Relaxed surfaces of NiAl4Si2Cs2 (I4/mmm)

Miller indices refer to the conventional cell with roughly a = 4.2 Å, c = 24.2 Å. A slab's termination, or an adsorbate's site, needn't be the most stable one. Unless it was free, the lattice is the bulk crystal's, which may come from another functional.

A (001) slab (4 Al, 2 Cs, 1 Ni and 2 Si atoms), relaxed in r2SCAN+rVV10:
9
Lattice="4.1304 0 0 0 4.1304 0 0 0 25.8118" pbc="T T F"
Cs 0 0 8.087
Si 2.065 2.065 10.037
Al 2.065 0 11.553
Al 0 2.065 11.553
Ni 0 0 12.906
Al 2.065 0 14.259
Al 0 2.065 14.259
Si 2.065 2.065 15.775
Cs 0 0 17.725

A (211) slab (28 Al, 14 Cs, 7 Ni and 14 Si atoms), relaxed in r2SCAN+rVV10 with the first 23 atoms held:
63
Lattice="9.2359 0 0 2.7708 12.3011 0 0 0 29.0713" pbc="T T F"
Cs 1.847 4.98 12.34
Al 6.465 1.622 12.592
Ni 1.847 0.277 12.694
Al 9.236 11.234 12.795
Cs 4.618 7.876 13.048
Si 4.618 3.208 13.399
Al 9.236 1.692 13.513
Al 2.771 11.303 13.716
Si 7.389 9.787 13.83
Cs 7.389 5.119 14.182
Al 2.771 1.761 14.434
Ni 7.389 0.416 14.536
Al 5.542 11.372 14.637
Cs 10.159 8.015 14.89
Si 0.924 3.347 15.241
Al 5.542 1.83 15.355
Al 8.312 11.442 15.558
Si 3.694 9.925 15.672
Cs 3.694 5.257 16.024
Al 8.312 1.9 16.276
Ni 3.694 0.555 16.378
Al 11.083 11.511 16.479
Cs 6.465 8.153 16.732
Cs 9.25 2.782 7.167
Cs 2.789 9.199 7.664
Si 9.481 12.21 8.108
Al 4.835 12.263 8.712
Al 4.637 1.296 9.082
Ni 11.656 12.293 9.074
Al 7.411 10.987 9.288
Si 2.675 2.675 9.51
Si 5.473 9.659 9.947
Al 7.288 1.459 10.062
Cs 5.362 4.815 10.091
Al 10.073 11.01 10.283
Al 0.848 1.453 10.798
Cs 8.264 7.713 10.855
Ni 5.517 0.137 10.954
Al 3.642 11.107 10.998
Si 8.3 3.184 11.447
Al 3.643 1.57 11.683
Si 11.094 9.522 11.914
Al 6.415 11.138 11.896
Al 1.897 1.995 17.175
Si 6.454 3.611 17.157
Al 4.669 11.563 17.388
Si 9.248 9.949 17.624
Ni 9.26 0.695 18.117
Al 4.67 2.026 18.073
Cs 9.284 5.42 18.216
Al 7.464 11.68 18.273
Al 7.475 2.123 18.788
Cs 2.95 8.318 18.98
Al 10.26 11.674 19.009
Si 2.839 3.475 19.124
Si 5.637 10.458 19.561
Al 0.901 2.146 19.783
Ni 5.893 0.84 19.997
Al 3.675 11.837 19.989
Al 3.478 0.87 20.36
Si 8.067 0.923 20.964
Cs 5.523 3.934 21.407
Cs 8.298 10.351 21.904

A (110) slab (16 Al, 8 Cs, 4 Ni and 8 Si atoms), relaxed in r2SCAN+rVV10 with the first 14 atoms held:
36
Lattice="5.8413 0 0 -2.9206 12.2664 0 0 0 28.0626" pbc="T T F"
Ni 2.921 0 12.571
Si 0 2.869 12.571
Cs 2.921 4.716 12.571
Cs 0 7.55 12.571
Si 2.921 9.397 12.571
Al 1.46 1.349 14.031
Al 4.381 1.349 14.031
Al -1.46 10.918 14.031
Al 1.46 10.918 14.031
Ni 0 0 15.492
Si 2.921 2.869 15.492
Cs 0 4.716 15.492
Cs 2.921 7.55 15.492
Si 0 9.397 15.492
Cs 2.921 9.033 7.945
Al 1.617 0.531 8.492
Al 4.225 0.531 8.492
Cs 0 4.183 8.851
Si 0 10.601 8.994
Si 2.921 2.501 9.387
Ni 2.921 12.064 9.875
Al 1.455 1.315 11.193
Al 4.386 1.315 11.193
Al -1.372 10.905 11.245
Al 1.372 10.905 11.245
Al 1.372 1.361 16.817
Al 4.469 1.361 16.817
Al -1.455 10.951 16.87
Al 1.455 10.951 16.87
Ni 2.921 0.203 18.188
Si 2.921 9.765 18.676
Si 0 1.665 19.068
Cs 0 8.083 19.212
Al -1.617 11.735 19.571
Al 1.617 11.735 19.571
Cs 2.921 3.233 20.118

A (102) slab (48 Al, 24 Cs, 12 Ni and 24 Si atoms), relaxed in r2SCAN+rVV10 with the first 38 atoms held:
108
Lattice="4.1304 0 0 0 51.7724 0 0 0 28.1234" pbc="T T F"
Ni 0 24.568 12.104
Ni 0 50.454 12.104
Al 2.065 12.903 12.535
Al 2.065 25.846 12.535
Al 2.065 38.789 12.535
Al 2.065 51.732 12.535
Cs 2.065 6.497 12.557
Cs 2.065 32.383 12.557
Si 0 14.344 13.02
Si 0 40.23 13.02
Si 2.065 21.19 13.146
Si 2.065 47.076 13.146
Cs 0 3.151 13.609
Al 0 9.688 13.631
Al 0 22.631 13.631
Cs 0 29.037 13.609
Al 0 35.574 13.631
Al 0 48.517 13.631
Ni 2.065 10.966 14.062
Ni 2.065 36.852 14.062
Al 0 12.244 14.492
Cs 0 18.781 14.514
Al 0 25.187 14.492
Al 0 38.13 14.492
Cs 0 44.667 14.514
Al 0 51.073 14.492
Si 2.065 0.742 14.977
Si 2.065 26.628 14.977
Si 0 7.588 15.103
Si 0 33.474 15.103
Al 2.065 9.029 15.589
Cs 2.065 15.435 15.567
Al 2.065 21.972 15.589
Al 2.065 34.915 15.589
Cs 2.065 41.321 15.567
Al 2.065 47.858 15.589
Ni 0 23.25 16.019
Ni 0 49.136 16.019
Cs 0 28.814 7.887
Cs 2.065 8.872 8.03
Cs 2.065 34.565 8.13
Si 2.065 50.174 8.308
Ni 0 51.38 8.385
Al 2.065 13.9 8.621
Al 2.065 39.801 8.628
Al 2.065 0.843 8.703
Cs 0 3.977 8.664
Si 0 15.246 8.68
Si 0 41.146 8.696
Al 2.065 25.839 8.825
Si 2.065 23.16 8.96
Al 0 24.123 9.799
Al 0 37.005 9.923
Al 0 49.786 9.926
Al 0 11.126 9.951
Cs 0 20.444 10.001
Cs 0 46.305 10.087
Ni 2.065 12.215 10.248
Ni 2.065 38.101 10.242
Al 0 0.641 10.638
Al 0 13.622 10.616
Al 0 39.498 10.616
Si 2.065 27.852 10.747
Al 0 26.524 10.783
Si 2.065 2.114 10.914
Si 0 8.875 11.031
Si 0 34.778 11.063
Cs 2.065 16.712 11.21
Cs 2.065 42.576 11.248
Al 2.065 10.257 11.736
Al 2.065 23.302 11.664
Al 2.065 36.157 11.74
Al 2.065 49.202 11.743
Al 2.065 11.661 16.384
Al 2.065 37.561 16.387
Al 2.065 50.388 16.38
Al 2.065 24.516 16.46
Cs 2.065 5.243 16.876
Cs 2.065 31.106 16.913
Si 0 13.04 17.061
Si 0 38.943 17.092
Si 2.065 45.704 17.209
Al 0 21.294 17.341
Si 2.065 19.966 17.377
Al 0 8.32 17.507
Al 0 34.196 17.507
Al 0 47.177 17.485
Ni 2.065 9.717 17.882
Ni 2.065 35.603 17.875
Cs 0 1.513 18.036
Cs 0 27.374 18.123
Al 0 10.813 18.2
Al 0 36.692 18.173
Al 0 49.805 18.197
Al 0 23.695 18.324
Si 2.065 24.658 19.163
Al 2.065 21.979 19.298
Si 0 6.672 19.428
Si 0 32.572 19.444
Al 2.065 46.975 19.42
Al 2.065 8.017 19.495
Al 2.065 33.918 19.502
Cs 0 43.841 19.46
Ni 0 48.211 19.739
Si 2.065 49.416 19.815
Cs 2.065 13.253 19.993
Cs 2.065 38.946 20.093
Cs 0 19.004 20.237

A (103) slab (24 Al, 12 Cs, 6 Ni and 12 Si atoms), relaxed in r2SCAN+rVV10 with the first 20 atoms held:
54
Lattice="8.2608 0 0 -2.0652 13.7422 0 0 0 27.4405" pbc="T T F"
Ni 2.065 11.88 11.877
Ni 6.196 11.88 11.877
Si 0 8.388 12.427
Si 4.13 8.388 12.427
Al 0 13.084 12.485
Al 4.13 13.084 12.485
Al 2.065 9.745 13.112
Al 6.196 9.745 13.112
Cs 2.065 5.808 13.437
Cs 6.196 5.808 13.437
Cs 0 2.347 14.003
Cs 4.13 2.347 14.003
Al 2.065 12.153 14.328
Al 6.196 12.153 14.328
Al 0 8.814 14.956
Al 4.13 8.814 14.956
Si 0 13.51 15.014
Si 4.13 13.51 15.014
Ni 2.065 10.018 15.564
Ni 6.196 10.018 15.564
Cs -0.002 2.947 8.14
Si -0.085 11.319 8.291
Si 4.215 11.332 8.274
Ni 6.191 12.915 8.264
Al 2.183 0.078 8.791
Al 6.07 0.086 8.787
Cs 4.11 3.477 8.835
Cs 2.067 8.314 9.267
Cs 6.22 7.865 9.469
Al 2.067 11.839 9.484
Al 6.189 11.251 9.759
Al -0.004 0.121 10.597
Al 4.129 0.317 10.898
Si 2.007 1.592 10.974
Si 6.248 1.6 10.968
Al 0.037 10.702 11.327
Al 4.092 10.701 11.331
Al -0.037 11.195 16.113
Al 4.169 11.197 16.11
Si 0.058 6.564 16.466
Si 4.078 6.556 16.473
Al 6.197 7.839 16.542
Al 2.07 8.034 16.844
Al 2.071 10.647 17.682
Cs 4.106 0.29 17.971
Al 6.194 10.059 17.956
Cs 6.193 13.584 18.173
Cs 6.216 4.679 18.605
Al -0.118 8.078 18.649
Al 4.256 8.07 18.654
Si 0.085 10.579 19.149
Ni 2.07 8.983 19.177
Si 4.046 10.565 19.166
Cs 2.067 5.209 19.301

A (101) slab (12 Al, 6 Cs, 3 Ni and 6 Si atoms), relaxed in r2SCAN+rVV10:
27
Lattice="4.1304 0 0 -2.0652 12.439 0 0 0 28.1515" pbc="T T F"
Si 2.065 2.716 8.16
Al 0 1.393 8.336
Cs 2.065 8.881 8.345
Al 0 11.412 10.047
Ni 0 0.096 10.258
Cs 0 4.662 10.325
Al 2.065 1.545 10.424
Si 0 9.264 11.325
Al 2.065 10.734 11.89
Al 0 1.122 12.409
Si 2.065 2.683 12.679
Cs 2.065 6.959 13.024
Al 0 10.36 13.792
Ni 2.065 11.753 14.076
Al 2.065 0.708 14.36
Cs 0 4.109 15.127
Si 0 8.384 15.472
Al 2.065 9.946 15.743
Al 0 0.333 16.261
Si 2.065 1.804 16.826
Al 0 9.522 17.727
Cs 2.065 6.406 17.827
Ni 2.065 10.971 17.894
Al 0 12.094 18.105
Cs 0 2.186 19.807
Al 2.065 9.675 19.815
Si 0 8.351 19.992
